Relaxed structures from a DFT study of Co at the coincidence interface of Ru(0001) with O-terminated α-quartz SiO2(0001)

They can include metastable forms and reference structures, such as a clean host or a free molecule. Learned potentials proposed many of the starting structures, and made any amorphous part.

A periodic cell (CoO48Ru91Si20, net moment 2.9 μB), relaxed in r2SCAN with the first 25 atoms held:
160
Lattice="9.4652 2.342 0 -6.7608 7.0261 0 0.3336 -0.0335 25.4261" pbc="T T T"
Si 2.09 1.326 21.896
Si 6.592 3.058 21.914
Si 3.557 6.033 21.892
Si -1.089 5.077 21.99
O 6.552 4.449 22.728
O 3.452 4.636 22.679
O 1.813 2.608 22.83
O -4.709 7.048 22.891
O 6.249 1.89 23.028
O -1.665 6.231 23.013
O 3.222 7.204 22.991
O -0.812 3.856 23.058
Ru -3.401 7.061 24.588
Ru -0.599 7.055 24.646
Ru 7.449 2.318 24.739
Ru -0.624 2.4 24.715
Ru 2.076 2.408 24.726
Ru 4.856 2.367 24.683
Ru -1.95 4.682 24.677
Ru 0.694 4.678 24.705
Ru 3.458 4.68 24.659
Ru 6.185 4.686 24.655
Ru 2.101 7.044 24.679
Ru -5.979 7.071 24.673
Ru 4.692 7.06 24.674
Ru 1.77 0.826 1.285
Ru -2.312 3.171 1.299
Ru 0.408 3.167 1.321
Ru 3.121 3.172 1.301
Ru 5.814 3.194 1.315
Ru 8.527 3.168 1.293
Ru -3.656 5.53 1.259
Ru -0.955 5.532 1.283
Ru 1.758 5.511 1.275
Ru 4.467 5.517 1.277
Ru -2.294 7.85 1.276
Ru 0.405 7.855 1.323
Ru 3.093 7.862 1.308
Ru -0.94 2.383 3.443
Ru 1.776 2.384 3.427
Ru 4.467 2.383 3.425
Ru 7.183 2.393 3.441
Ru -2.3 4.732 3.415
Ru 0.421 4.734 3.42
Ru 3.122 4.729 3.431
Ru 5.813 4.738 3.427
Ru -6.344 7.077 3.43
Ru -3.637 7.069 3.422
Ru -0.939 7.071 3.428
Ru 1.766 7.061 3.428
Ru 4.475 7.068 3.422
Ru 1.785 0.81 5.566
Ru -2.28 3.159 5.563
Ru 0.428 3.158 5.565
Ru 3.134 3.157 5.561
Ru 5.831 3.154 5.572
Ru 8.541 3.152 5.561
Ru -3.633 5.5 5.558
Ru -0.927 5.496 5.562
Ru 1.778 5.495 5.569
Ru 4.481 5.5 5.566
Ru -2.278 7.837 5.562
Ru 0.424 7.835 5.56
Ru 3.13 7.836 5.573
Ru 4.499 2.349 7.7
Ru -0.916 2.368 7.695
Ru 1.782 2.357 7.689
Ru 7.192 2.359 7.693
Ru -2.26 4.708 7.7
Ru 0.429 4.706 7.698
Ru 3.145 4.711 7.702
Ru 5.845 4.704 7.687
Ru -6.311 7.05 7.687
Ru -3.611 7.048 7.701
Ru -0.923 7.044 7.706
Ru 1.784 7.043 7.701
Ru 4.502 7.042 7.704
Ru 1.831 0.788 9.844
Ru -2.254 3.131 9.822
Ru 0.439 3.127 9.826
Ru 3.153 3.143 9.808
Ru 5.848 3.125 9.848
Ru 8.563 3.134 9.791
Ru -3.608 5.489 9.843
Ru 1.811 5.471 9.835
Ru 4.496 5.475 9.844
Ru 0.43 7.799 9.835
Ru 3.15 7.8 9.806
Ru -0.908 5.494 9.878
Ru -2.256 7.799 9.873
Ru 1.798 2.357 11.838
Ru 7.255 2.357 11.829
Ru 5.875 4.692 11.842
Ru -6.351 6.997 11.792
Ru -0.913 2.297 11.855
Ru 4.472 2.413 11.876
Ru -2.274 4.612 11.874
Ru 0.509 4.662 11.858
Ru 3.171 4.65 11.873
Ru 1.776 7.024 11.855
Ru 4.508 7.085 11.856
Ru -3.66 6.954 11.999
Ru -0.821 7.029 11.992
O -2.238 7.957 13.456
O 2.446 8.922 13.646
O 3.732 3.336 13.677
O -4.493 5.834 13.672
O 0.483 7.065 13.685
O -1.071 1.962 13.907
O -2.625 4.084 13.88
O 0.986 4.486 13.915
Co -0.771 3.76 14.284
Si 4.411 2.169 14.58
Si -0.298 0.756 14.683
Si -3.795 4.832 14.718
Si 0.81 5.894 14.732
O 5.88 2.617 15.101
O 1.125 1.35 15.179
O 4.616 6.097 15.317
O -0.513 5.443 15.617
O 2.013 6.268 15.701
O 3.582 1.71 15.882
O 8.363 2.68 16.018
O -3.081 5.547 15.998
Si 6.814 2.517 16.419
Si 3.445 6.112 16.426
Si 2.079 1.56 16.463
Si -1.684 5.164 16.713
O -1.608 3.575 17.043
O -0.147 8.088 17.08
O 1.653 2.895 17.269
O 3.46 4.745 17.271
O 3.641 7.336 17.43
O 6.487 3.688 17.484
O -4.764 7.378 17.499
O -1.463 6.03 18.029
Si -2.231 2.588 18.198
Si 2.394 3.975 18.216
Si -5.421 6.211 18.386
Si -0.816 7.463 18.408
O 1.246 4.955 18.797
O 4.76 1.39 18.884
O 6.12 5.77 18.99
O 2.667 9.041 19.077
O -1.06 2.09 19.189
O 3.177 3.348 19.47
O -4.31 5.793 19.483
O 0.3 7.256 19.553
Si -0.411 0.89 20.073
Si 4.244 2.318 20.093
Si 1.13 5.964 20.067
Si -3.557 4.531 20.154
O 2.615 6.279 20.584
O 0.974 1.362 20.727
O 5.503 3.089 20.719
O -2.112 4.901 20.767
O 3.545 1.384 21.195
O 8.03 2.763 21.224
O 0.347 5.363 21.334
O 5.046 6.286 21.353

A periodic cell (CoO48Ru90Si20, net moment 1.5 μB), relaxed in r2SCAN with the first 25 atoms held:
159
Lattice="9.4652 2.342 0 -6.7608 7.0261 0 0.3336 -0.0335 25.4261" pbc="T T T"
Si 2.09 1.326 21.896
Si 6.592 3.058 21.914
Si 3.557 6.033 21.892
Si -1.089 5.077 21.99
O 6.552 4.449 22.728
O 3.452 4.636 22.679
O 1.813 2.608 22.83
O -4.709 7.048 22.891
O 6.249 1.89 23.028
O -1.665 6.231 23.013
O 3.222 7.204 22.991
O -0.812 3.856 23.058
Ru -3.401 7.061 24.588
Ru -0.599 7.055 24.646
Ru 7.449 2.318 24.739
Ru -0.624 2.4 24.715
Ru 2.076 2.408 24.726
Ru 4.856 2.367 24.683
Ru -1.95 4.682 24.677
Ru 0.694 4.678 24.705
Ru 3.458 4.68 24.659
Ru 6.185 4.686 24.655
Ru 2.101 7.044 24.679
Ru -5.979 7.071 24.673
Ru 4.692 7.06 24.674
Ru 1.76 0.832 1.29
Ru -2.319 3.178 1.301
Ru 0.399 3.175 1.323
Ru 3.114 3.179 1.306
Ru 5.805 3.201 1.318
Ru 8.52 3.176 1.296
Ru -3.663 5.539 1.265
Ru -0.963 5.54 1.288
Ru 1.751 5.519 1.281
Ru 4.459 5.525 1.281
Ru -2.303 7.858 1.279
Ru 0.397 7.862 1.329
Ru 3.085 7.87 1.312
Ru 1.757 2.4 3.432
Ru 4.45 2.402 3.436
Ru 7.163 2.412 3.445
Ru -2.318 4.749 3.419
Ru 3.102 4.745 3.44
Ru 0.401 4.752 3.426
Ru 5.795 4.753 3.433
Ru -6.362 7.095 3.436
Ru -3.655 7.089 3.434
Ru -0.959 7.088 3.437
Ru 1.747 7.08 3.437
Ru 4.458 7.086 3.429
Ru -0.959 2.401 3.459
Ru 1.754 0.84 5.59
Ru -2.313 3.185 5.57
Ru 0.397 3.186 5.575
Ru 3.105 3.186 5.574
Ru 5.8 3.184 5.595
Ru 8.512 3.181 5.572
Ru -3.665 5.53 5.571
Ru -0.957 5.527 5.582
Ru 1.75 5.525 5.575
Ru 4.45 5.53 5.575
Ru -2.309 7.868 5.572
Ru 0.393 7.866 5.571
Ru 3.102 7.866 5.585
Ru 0.406 0.067 7.705
Ru -0.959 2.403 7.712
Ru 1.748 2.397 7.703
Ru 4.456 2.395 7.735
Ru 7.154 2.404 7.706
Ru -2.304 4.746 7.697
Ru 0.386 4.749 7.699
Ru 3.11 4.744 7.728
Ru 5.797 4.737 7.707
Ru -3.653 7.09 7.728
Ru -0.969 7.094 7.722
Ru 1.741 7.09 7.714
Ru 4.457 7.079 7.722
Ru -2.304 3.157 9.824
Ru 0.374 3.158 9.813
Ru 8.506 3.203 9.822
Ru 1.765 5.516 9.829
Ru 3.096 7.852 9.813
Ru 1.786 0.829 9.873
Ru 3.112 3.19 9.861
Ru 5.8 3.164 9.891
Ru -3.653 5.537 9.858
Ru -0.967 5.546 9.86
Ru 4.445 5.51 9.87
Ru -2.317 7.853 9.899
Ru 0.37 7.86 9.851
Ru 0.418 4.701 11.803
Ru -6.407 7.054 11.812
Ru 1.695 7.075 11.841
Co -0.932 2.392 11.92
Ru 1.699 2.418 11.859
Ru 7.264 2.433 11.895
Ru 4.424 2.508 11.944
Ru -2.302 4.631 11.86
Ru 5.827 4.792 11.905
Ru 4.431 7.143 11.857
Ru 3.036 4.717 11.95
Ru -3.716 6.962 12.047
Ru -0.855 7.054 12.005
O -2.24 7.958 13.386
O 8.852 2.179 13.579
O -3.017 3.617 13.568
O 1.54 4.525 13.565
O 0.476 6.911 13.644
O -0.694 2.427 13.732
O -4.549 5.727 13.706
O 3.895 3.31 13.779
Si -0.316 1.104 14.571
Si 4.478 2.081 14.64
Si -3.709 4.655 14.617
Si 1.067 5.716 14.589
O 1.227 1.276 15.047
O 5.95 2.486 15.138
O 2.293 6.36 15.406
O -2.557 5.416 15.457
O 0.027 5.089 15.64
O 4.863 6.144 15.653
O 3.637 1.538 15.894
O 8.353 3.096 15.939
Si 2.103 1.333 16.397
Si 6.902 2.616 16.436
Si -1.351 5.019 16.463
Si 3.472 6.043 16.455
O -1.551 3.537 17.062
O 3.273 4.566 17.068
O 0.134 8.197 17.144
O -4.795 6.992 17.225
O 1.677 2.55 17.378
O 6.434 3.731 17.511
O -1.33 6.069 17.682
O 3.444 7.079 17.683
Si -2.245 2.627 18.205
Si 2.377 3.779 18.162
Si -0.687 7.412 18.292
Si -5.49 6.09 18.37
O 1.247 4.726 18.837
O 4.862 1.256 18.883
O 6.1 5.818 18.985
O 2.668 9.121 19.02
O -1.12 2.12 19.253
O 3.306 3.279 19.369
O -4.36 5.814 19.501
O 0.36 7.092 19.473
Si 4.308 2.225 20.044
Si 1.158 5.816 20.039
Si -0.424 0.914 20.075
Si -3.571 4.563 20.157
O 2.626 6.194 20.572
O 0.959 1.376 20.746
O 5.52 3.039 20.714
O -2.12 4.94 20.764
O 3.537 1.363 21.168
O 8.041 2.75 21.242
O 0.36 5.314 21.346
O 5.052 6.314 21.377

A slab (CoO48Ru90Si20, net moment 2.3 μB), relaxed in r2SCAN with the first 25 atoms held:
159
Lattice="9.4652 2.342 0 -6.7608 7.0261 0 0 0 37.14" pbc="T T F"
Si 2.09 1.326 15.209
Si 6.592 3.058 15.228
Si 3.557 6.033 15.206
Si -1.089 5.077 15.303
O 6.552 4.449 16.041
O 3.452 4.636 15.992
O 1.813 2.608 16.143
O -4.709 7.048 16.205
O 6.249 1.89 16.342
O -1.665 6.231 16.326
O 3.222 7.204 16.305
O -0.812 3.856 16.372
Ru -3.401 7.061 17.901
Ru -0.624 2.4 18.028
Ru 2.076 2.408 18.04
Ru 4.856 2.367 17.996
Ru -1.95 4.682 17.99
Ru 0.694 4.678 18.018
Ru 3.458 4.68 17.973
Ru 6.185 4.686 17.969
Ru 2.101 7.044 17.993
Ru -5.979 7.071 17.987
Ru -0.599 7.055 17.959
Ru 4.692 7.06 17.988
Ru 7.449 2.318 18.052
O -1.027 1.627 6.494
O 3.567 2.668 6.601
O -4.174 4.886 6.57
O 0.579 6.057 6.557
O -0.002 7.231 7.497
O -1.49 2.719 7.587
O 3.101 3.803 7.646
O -4.782 6.006 7.561
Si -0.611 1.427 8.044
Si 4.045 2.576 8.145
Si 0.901 6.045 8.141
Si -3.843 4.816 8.15
O 0.888 1.578 8.555
O 5.558 2.834 8.573
O -2.417 5.2 8.748
O 2.345 6.384 8.729
O 8.15 2.68 8.995
O 4.935 6.063 9.122
O 3.421 1.505 9.178
O 0.188 5.01 9.154
Si 6.695 2.538 9.673
Si 1.921 1.338 9.765
Si -1.273 4.869 9.83
Si 3.469 5.97 9.804
O -0.183 8.07 10.274
O -1.435 3.367 10.4
O 3.212 4.479 10.377
O -4.975 6.908 10.442
O 1.649 2.445 10.915
O 6.556 3.59 10.898
O -1.413 5.907 11.069
O 3.396 6.968 11.07
Si 2.361 3.743 11.549
Si -2.2 2.537 11.561
Si -0.809 7.319 11.563
Si -5.544 6.022 11.675
O 1.245 4.71 12.205
O -1.982 8.205 12.213
O 6.137 5.782 12.27
O 2.642 9.063 12.37
O -1.114 2.092 12.666
O 3.358 3.321 12.733
O -4.345 5.785 12.748
O 0.353 7.098 12.67
Si 1.145 5.862 13.34
Si -0.417 0.859 13.433
Si 4.316 2.204 13.368
Si -3.562 4.538 13.433
O 2.6 6.241 13.905
O 0.984 1.334 14.049
O 5.572 2.991 13.991
O -2.129 4.923 14.083
O 3.552 1.375 14.518
O 8.068 2.717 14.624
O 5.039 6.295 14.645
O 0.337 5.392 14.655
Ru -0.61 0.801 20.037
Ru 2.095 0.801 20.027
Ru -1.985 3.144 20.04
Ru 3.448 3.147 20.047
Ru -3.328 5.504 20.004
Ru -0.627 5.506 20.025
Ru 2.085 5.487 20.019
Ru 4.795 5.492 20.02
Ru -1.967 7.825 20.02
Ru 3.42 7.838 20.048
Ru 0.735 3.143 20.062
Ru 6.14 3.17 20.055
Ru 0.733 7.831 20.068
Ru -0.623 2.369 22.184
Ru 2.091 2.37 22.178
Ru 4.785 2.37 22.17
Ru 7.5 2.381 22.186
Ru -1.984 4.717 22.159
Ru 0.74 4.719 22.167
Ru 3.439 4.715 22.176
Ru 6.132 4.724 22.18
Ru 2.084 7.049 22.177
Ru -6.028 7.063 22.178
Ru -3.319 7.057 22.164
Ru -0.622 7.057 22.169
Ru 4.792 7.053 22.166
Ru -0.616 0.812 24.325
Ru 2.087 0.807 24.324
Ru -1.968 3.155 24.321
Ru 0.73 3.155 24.323
Ru 3.439 3.155 24.318
Ru 6.142 3.151 24.325
Ru -3.325 5.497 24.313
Ru -0.62 5.495 24.31
Ru 2.085 5.494 24.319
Ru 4.788 5.499 24.318
Ru -1.973 7.836 24.318
Ru 0.731 7.839 24.32
Ru 3.439 7.838 24.324
Ru 4.791 2.371 26.449
Ru -1.965 4.72 26.45
Ru 0.73 4.717 26.446
Ru -0.624 7.059 26.45
Ru 4.791 7.06 26.448
Ru -0.619 2.356 26.452
Ru 2.089 2.375 26.453
Ru 7.51 2.382 26.453
Ru 3.438 4.715 26.451
Ru 6.14 4.719 26.451
Ru -6.041 7.067 26.451
Ru -3.321 7.051 26.452
Ru 2.087 7.054 26.451
Co -0.617 0.812 28.568
Ru 2.078 0.812 28.583
Ru -1.965 3.147 28.582
Ru 0.73 3.144 28.582
Ru 3.456 3.157 28.587
Ru 6.155 3.156 28.582
Ru -3.315 5.485 28.592
Ru -0.612 5.508 28.59
Ru 2.08 5.48 28.585
Ru 4.78 5.51 28.586
Ru -1.982 7.838 28.592
Ru 0.739 7.846 28.582
Ru 3.432 7.848 28.583
Ru -0.62 2.356 30.61
Ru 2.098 2.384 30.617
Ru 4.806 2.378 30.634
Ru 7.513 2.382 30.61
Ru -1.95 4.711 30.633
Ru 0.73 4.7 30.634
Ru 3.438 4.718 30.641
Ru 6.13 4.722 30.616
Ru -3.337 7.046 30.633
Ru 2.09 7.044 30.616
Ru -6.041 7.069 30.61
Ru -0.622 7.078 30.633
Ru 4.78 7.069 30.635

A slab (CoO48Ru90Si20, net moment 1.8 μB), relaxed in r2SCAN with the first 25 atoms held:
159
Lattice="9.4652 2.342 0 -6.7608 7.0261 0 0 0 37.14" pbc="T T F"
Si 2.09 1.326 15.209
Si 6.592 3.058 15.228
Si 3.557 6.033 15.206
Si -1.089 5.077 15.303
O 6.552 4.449 16.041
O 3.452 4.636 15.992
O 1.813 2.608 16.143
O -4.709 7.048 16.205
O 6.249 1.89 16.342
O -1.665 6.231 16.326
O 3.222 7.204 16.305
O -0.812 3.856 16.372
Ru -3.401 7.061 17.901
Ru -0.624 2.4 18.028
Ru 2.076 2.408 18.04
Ru 4.856 2.367 17.996
Ru -1.95 4.682 17.99
Ru 0.694 4.678 18.018
Ru 3.458 4.68 17.973
Ru 6.185 4.686 17.969
Ru 2.101 7.044 17.993
Ru -5.979 7.071 17.987
Ru -0.599 7.055 17.959
Ru 4.692 7.06 17.988
Ru 7.449 2.318 18.052
O -1.025 1.63 6.494
O 3.568 2.667 6.601
O -4.175 4.887 6.569
O 0.578 6.059 6.556
O -0.002 7.233 7.497
O -1.489 2.721 7.588
O 3.102 3.803 7.645
O -4.783 6.006 7.561
Si -0.61 1.429 8.045
Si 4.046 2.575 8.145
Si -3.844 4.816 8.149
Si 0.9 6.046 8.141
O 0.889 1.581 8.556
O 5.559 2.833 8.573
O -2.418 5.2 8.748
O 2.345 6.383 8.728
O 8.151 2.682 8.994
O 4.934 6.063 9.121
O 3.422 1.505 9.178
O 0.187 5.011 9.154
Si 6.696 2.539 9.673
Si 1.922 1.339 9.765
Si -1.274 4.87 9.829
Si 3.469 5.97 9.803
O -0.181 8.071 10.274
O -1.435 3.368 10.4
O 3.212 4.479 10.376
O -4.975 6.908 10.441
O 1.651 2.445 10.917
O 6.556 3.591 10.896
O -1.414 5.908 11.067
O 3.396 6.968 11.069
Si 2.361 3.744 11.549
Si -2.2 2.537 11.561
Si -0.809 7.32 11.563
Si -5.544 6.022 11.674
O 1.245 4.71 12.204
O -1.982 8.207 12.212
O 6.137 5.782 12.27
O 2.642 9.063 12.37
O -1.114 2.092 12.665
O 3.358 3.323 12.734
O -4.344 5.785 12.747
O 0.351 7.098 12.67
Si 1.144 5.862 13.34
Si -0.417 0.859 13.432
Si 4.316 2.205 13.368
Si -3.562 4.538 13.433
O 2.6 6.241 13.905
O 0.984 1.334 14.049
O 5.572 2.991 13.991
O -2.129 4.923 14.083
O 3.552 1.375 14.518
O 8.068 2.718 14.623
O 5.039 6.296 14.645
O 0.337 5.392 14.655
Ru -0.61 0.801 20.036
Ru 2.095 0.801 20.029
Ru -1.986 3.145 20.042
Ru 3.448 3.146 20.045
Ru -3.329 5.505 20.005
Ru -0.628 5.506 20.026
Ru 2.084 5.487 20.018
Ru 4.794 5.492 20.019
Ru -1.967 7.825 20.017
Ru 3.419 7.838 20.049
Ru 0.734 3.143 20.063
Ru 6.14 3.169 20.054
Ru 0.732 7.831 20.069
Ru -0.624 2.37 22.184
Ru 2.091 2.369 22.172
Ru 4.784 2.37 22.176
Ru 7.497 2.38 22.183
Ru -1.985 4.717 22.159
Ru 0.739 4.719 22.168
Ru 3.439 4.715 22.174
Ru 6.128 4.725 22.173
Ru 2.083 7.048 22.173
Ru -6.028 7.063 22.179
Ru -3.32 7.058 22.163
Ru -0.623 7.057 22.168
Ru 4.79 7.054 22.167
Ru -0.617 0.813 24.318
Ru 2.087 0.809 24.328
Ru -1.971 3.155 24.319
Ru 0.73 3.156 24.321
Ru 3.437 3.154 24.317
Ru 6.138 3.154 24.323
Ru -3.327 5.497 24.314
Ru -0.622 5.494 24.312
Ru 2.083 5.495 24.319
Ru 4.787 5.499 24.325
Ru -1.972 7.837 24.319
Ru 0.731 7.838 24.324
Ru 3.437 7.836 24.322
Ru 6.142 4.717 26.448
Ru -3.322 7.056 26.449
Ru -0.62 7.056 26.448
Ru -0.619 2.374 26.459
Ru 2.084 2.375 26.45
Ru 4.79 2.373 26.456
Ru 7.493 2.374 26.452
Ru -1.972 4.716 26.453
Ru 0.73 4.717 26.454
Ru 3.435 4.715 26.453
Ru -6.028 7.059 26.456
Ru 2.084 7.057 26.452
Ru 4.789 7.057 26.454
Ru -0.619 0.811 28.594
Ru 2.084 0.812 28.586
Ru -1.968 3.15 28.593
Ru 3.446 3.147 28.57
Ru 0.736 3.161 28.595
Ru 6.13 3.15 28.573
Ru -3.324 5.495 28.595
Ru -0.628 5.497 28.595
Ru 2.084 5.497 28.594
Ru 4.789 5.497 28.585
Ru -1.972 7.849 28.573
Ru 0.733 7.839 28.586
Ru 3.436 7.838 28.589
Ru -0.596 2.381 30.638
Ru 2.09 2.375 30.629
Co 4.791 2.375 30.605
Ru 7.489 2.382 30.63
Ru -1.979 4.692 30.638
Ru 0.714 4.736 30.638
Ru 3.437 4.706 30.629
Ru 6.143 4.713 30.629
Ru 2.1 7.045 30.638
Ru -6.046 7.053 30.639
Ru -3.32 7.058 30.628
Ru -0.626 7.066 30.628
Ru 4.791 7.077 30.64

A slab (CoO48Ru91Si20, net moment 4.9 μB), relaxed in r2SCAN with the first 25 atoms held:
160
Lattice="9.4652 2.342 0 -6.7608 7.0261 0 0 0 37.14" pbc="T T F"
Si 2.09 1.326 15.209
Si 6.592 3.058 15.228
Si 3.557 6.033 15.206
Si -1.089 5.077 15.303
O 6.552 4.449 16.041
O 3.452 4.636 15.992
O 1.813 2.608 16.143
O -4.709 7.048 16.205
O 6.249 1.89 16.342
O -1.665 6.231 16.326
O 3.222 7.204 16.305
O -0.812 3.856 16.372
Ru -3.401 7.061 17.901
Ru -0.624 2.4 18.028
Ru 2.076 2.408 18.04
Ru 4.856 2.367 17.996
Ru -1.95 4.682 17.99
Ru 0.694 4.678 18.018
Ru 3.458 4.68 17.973
Ru 6.185 4.686 17.969
Ru 2.101 7.044 17.993
Ru -5.979 7.071 17.987
Ru -0.599 7.055 17.959
Ru 4.692 7.06 17.988
Ru 7.449 2.318 18.052
O 3.408 1.454 6.522
O 1.005 5.308 6.567
O 0.269 6.418 6.724
O 0.391 0.683 6.933
O -4.055 5.439 6.997
Co -4.641 7.15 6.977
O -2.515 3.113 7.097
O -1.157 2.871 7.62
Si 3.451 2.283 7.884
O 2.505 3.612 7.859
Si -3.238 4.403 7.919
Si -0.702 1.285 7.952
Si 1.641 4.951 8.092
O 7.437 2.733 8.171
O 2.624 6.147 8.541
O 4.848 2.623 8.633
O -2.098 5.219 8.709
O 2.611 1.157 8.817
O 5.217 6.058 9.008
O 0.463 4.835 9.177
Si 6.316 2.598 9.329
O 0.064 1.389 9.402
Si 3.764 6.158 9.688
Si -1.011 4.875 9.843
Si 1.545 1.488 10.016
O -0.196 8.256 10.166
O 6.484 3.778 10.429
O 3.618 7.521 10.533
O 1.87 2.94 10.577
O -1.35 3.496 10.587
O 3.515 4.937 10.718
O -1.161 6.005 10.986
O 1.832 0.479 11.214
Si -2.143 2.386 11.424
Si -0.704 7.459 11.475
Si 2.51 4.011 11.574
Si -5.385 6.076 11.78
O 4.827 1.227 12.159
O 1.27 4.822 12.22
O -1.05 1.591 12.314
O 6.26 5.401 12.443
O -4.119 5.49 12.572
O 0.437 7.255 12.622
O 3.328 3.311 12.758
O 2.826 8.665 12.762
Si 4.31 2.189 13.345
Si 1.134 5.981 13.337
Si -0.371 0.672 13.444
Si -3.467 4.298 13.43
O 2.613 6.228 13.911
O 5.555 2.96 14.012
O 0.943 1.365 14.073
O -2.07 4.767 14.084
O 3.533 1.333 14.474
O 0.296 5.538 14.646
O 8.066 2.73 14.652
O 5.046 6.273 14.66
Ru -0.61 0.801 20.036
Ru 2.095 0.8 20.029
Ru -1.985 3.145 20.041
Ru 3.448 3.147 20.046
Ru -3.328 5.505 20.005
Ru -0.628 5.506 20.025
Ru 2.084 5.487 20.019
Ru 4.794 5.492 20.02
Ru -1.967 7.825 20.02
Ru 3.419 7.838 20.049
Ru 0.734 3.143 20.063
Ru 6.14 3.169 20.056
Ru 0.732 7.831 20.069
Ru -0.624 2.37 22.184
Ru 2.092 2.37 22.174
Ru 4.784 2.37 22.171
Ru 7.498 2.381 22.185
Ru -1.984 4.718 22.159
Ru 0.738 4.718 22.168
Ru 3.438 4.716 22.176
Ru 6.129 4.725 22.176
Ru 2.083 7.048 22.173
Ru -6.028 7.063 22.179
Ru -3.32 7.057 22.165
Ru -0.624 7.057 22.17
Ru 4.79 7.054 22.167
Ru -0.618 0.812 24.32
Ru 2.087 0.81 24.323
Ru -1.971 3.155 24.32
Ru 0.731 3.155 24.322
Ru 3.437 3.155 24.319
Ru 6.139 3.153 24.324
Ru -3.326 5.498 24.316
Ru -0.622 5.495 24.313
Ru 2.084 5.495 24.32
Ru 4.787 5.499 24.319
Ru -1.973 7.836 24.32
Ru 0.731 7.838 24.319
Ru 3.437 7.836 24.323
Ru -0.621 2.374 26.456
Ru 2.084 2.374 26.454
Ru 4.789 2.373 26.453
Ru 7.493 2.373 26.457
Ru -1.972 4.717 26.451
Ru 0.73 4.716 26.451
Ru 3.437 4.716 26.457
Ru 6.141 4.717 26.451
Ru -6.028 7.058 26.455
Ru -3.324 7.057 26.453
Ru -0.62 7.057 26.451
Ru 2.085 7.058 26.451
Ru 4.788 7.058 26.453
Ru -0.619 0.812 28.589
Ru 2.085 0.813 28.59
Ru -1.972 3.155 28.59
Ru 0.734 3.155 28.591
Ru 3.437 3.154 28.59
Ru 6.141 3.156 28.59
Ru -3.323 5.497 28.591
Ru -0.62 5.496 28.59
Ru 2.084 5.497 28.589
Ru 4.79 5.496 28.589
Ru -1.971 7.838 28.591
Ru 0.733 7.838 28.59
Ru 3.437 7.838 28.591
Ru -0.621 2.376 30.637
Ru 2.084 2.377 30.638
Ru 4.789 2.375 30.637
Ru 7.494 2.375 30.637
Ru -1.97 4.718 30.637
Ru 0.733 4.714 30.637
Ru 3.437 4.718 30.638
Ru 6.141 4.715 30.637
Ru -6.028 7.059 30.637
Ru -3.323 7.058 30.637
Ru -0.621 7.06 30.637
Ru 2.088 7.06 30.637
Ru 4.787 7.059 30.638
